Relaxed crystal structures

GeSi2O6 (C2), relaxed in PBE0:
{"group": "C2", "cell": {"a": 8.753, "b": 4.957, "c": 5.524, "beta": 90.54}, "sites": [["Ge", "2a", 0, 0.464, 0], ["Si", "4c", 0.233, 0.7601, 0.6631], ["O", "4c", 0.1413, 0.2586, 0.1201], ["O", "4c", 0.0706, 0.6654, 0.7706], ["O", "4c", 0.7863, 0.058, 0.4502]]}

PbGeO3 (R-3), relaxed in r2SCAN:
{"group": "R-3", "cell": {"a": 15.636, "c": 7.289}, "sites": [["Pb", "18f", 0.0466, 0.2542, 0.463], ["Ge", "18f", 0.0428, 0.2204, 0.9778], ["O", "18f", 0.0004, 0.2538, 0.7852], ["O", "18f", 0.0167, 0.4532, 0.8013], ["O", "18f", 0.056, 0.8769, 0.8986]]}

Ca2Ge7O16 (P-4b2), relaxed in PBE0:
{"group": "P-4b2", "cell": {"a": 11.385, "c": 4.652}, "sites": [["Ca", "4g", 0.1647, 0.6647, 0], ["Ge", "2d", 0, 0.5, 0.5], ["Ge", "4g", 0.3665, 0.8665, 0], ["Ge", "8i", 0.0669, 0.1875, 0.4903], ["O", "8i", 0.0012, 0.3838, 0.2516], ["O", "8i", 0.029, 0.2808, 0.7748], ["O", "8i", 0.0677, 0.8596, 0.3425], ["O", "8i", 0.1692, 0.2345, 0.2303]]}
